Relaxed structures: P-6m2 GaSe(0001) on R-3m MgAl2Se4(0001)

1 cell of GaSe(0001) on 1 of MgAl2Se4(0001), with [2-1-10] along [1-210]; the film is strained by +3.0% and +3.0% in the plane and −1.7% along its normal. The learned potential PET-MAD placed the film on the substrate, for up to three pairs of terminations. DFT then relaxed up to 6 Å on each side of the interface, with the rest of the substrate held and the rest of the film rigid, and the same atoms of each slab alone.

The interface (4 Al, 8 Ga, 2 Mg and 16 Se atoms), relaxed in r2SCAN+rVV10:
30
Lattice="3.8742 0 0 -1.9371 3.3551 0 0 0 67.2" pbc="T T F"
Se 1.94 1.104 6.623
Al 0.003 2.222 7.683
Se 0.001 2.236 9.966
Mg 1.937 1.118 11.4
Se 0 0 12.833
Al 0 0 15.117
Se 1.937 1.118 16.17
Se 0 0 19.488
Al 1.937 1.118 20.54
Se 1.937 1.118 22.825
Mg 0 0 24.257
Se 0.001 2.238 25.69
Al 0.003 2.26 27.975
Se 0.002 0.022 29.027
Se 0.01 2.332 32.27
Ga 0.01 0.096 33.377
Ga 0.012 0.105 35.821
Se 0.012 2.343 36.933
Se 0.013 0.105 40.152
Ga 1.95 1.224 41.262
Ga 1.95 1.224 43.697
Se 0.013 0.106 44.806
Se 0.012 2.343 48.029
Ga 0.012 0.106 49.141
Ga 0.013 0.106 51.578
Se 0.012 2.343 52.689
Se 0.013 0.105 55.908
Ga 1.951 1.224 57.019
Ga 1.946 1.224 59.465
Se 0.009 0.107 60.577

The strained slab of P-6m2 GaSe(0001) alone (8 Ga and 8 Se atoms), relaxed in r2SCAN+rVV10:
16
Lattice="3.8742 0 0 -1.9371 3.3551 0 0 0 43.2" pbc="T T F"
Se 0.014 2.342 7.445
Ga 0.013 0.105 8.556
Ga 0.012 0.106 11
Se 0.012 2.343 12.111
Se 0.013 0.105 15.331
Ga 1.95 1.224 16.44
Ga 1.95 1.224 18.876
Se 0.013 0.106 19.985
Se 0.012 2.343 23.207
Ga 0.012 0.106 24.319
Ga 0.013 0.106 26.756
Se 0.012 2.343 27.867
Se 0.013 0.105 31.087
Ga 1.951 1.224 32.198
Ga 1.946 1.224 34.643
Se 0.009 0.107 35.755

The interface (4 Al, 8 Ga, 2 Mg and 16 Se atoms), relaxed in r2SCAN+rVV10:
30
Lattice="3.8742 0 0 -1.9371 3.3551 0 0 0 67.2" pbc="T T F"
Se 1.94 1.104 6.619
Al 0.003 2.222 7.679
Se 0.001 2.236 9.963
Mg 1.937 1.118 11.397
Se 0 0 12.829
Al 0 0 15.114
Se 1.937 1.118 16.166
Se 0 0 19.484
Al 1.937 1.118 20.536
Se 1.937 1.118 22.821
Mg 0 0 24.254
Se -0.003 2.232 25.683
Al -0.021 2.213 27.968
Se 1.913 3.333 29.021
Se -0.097 2.133 32.269
Ga 1.838 3.25 33.377
Ga 1.825 3.244 35.822
Se -0.112 2.127 36.932
Se 1.825 1.009 40.155
Ga -0.112 2.127 41.267
Ga -0.112 2.127 43.704
Se 1.825 1.009 44.815
Se -0.112 2.127 48.035
Ga 1.825 3.245 49.144
Ga 1.825 3.245 51.58
Se -0.112 2.127 52.689
Se 1.825 1.009 55.911
Ga -0.111 2.128 57.023
Ga -0.116 2.127 59.468
Se 1.821 1.01 60.581

The strained slab of P-6m2 GaSe(0001) alone (8 Ga and 8 Se atoms), relaxed in r2SCAN+rVV10:
16
Lattice="3.8742 0 0 -1.9371 3.3551 0 0 0 43.2" pbc="T T F"
Se -0.109 2.128 7.444
Ga 1.827 3.246 8.555
Ga 1.824 3.245 10.998
Se -0.112 2.127 12.108
Se 1.825 1.009 15.33
Ga -0.112 2.127 16.443
Ga -0.112 2.127 18.879
Se 1.825 1.009 19.99
Se -0.112 2.127 23.21
Ga 1.825 3.245 24.32
Ga 1.825 3.245 26.755
Se -0.112 2.127 27.864
Se 1.825 1.009 31.087
Ga -0.111 2.128 32.198
Ga -0.116 2.127 34.643
Se 1.821 1.01 35.756
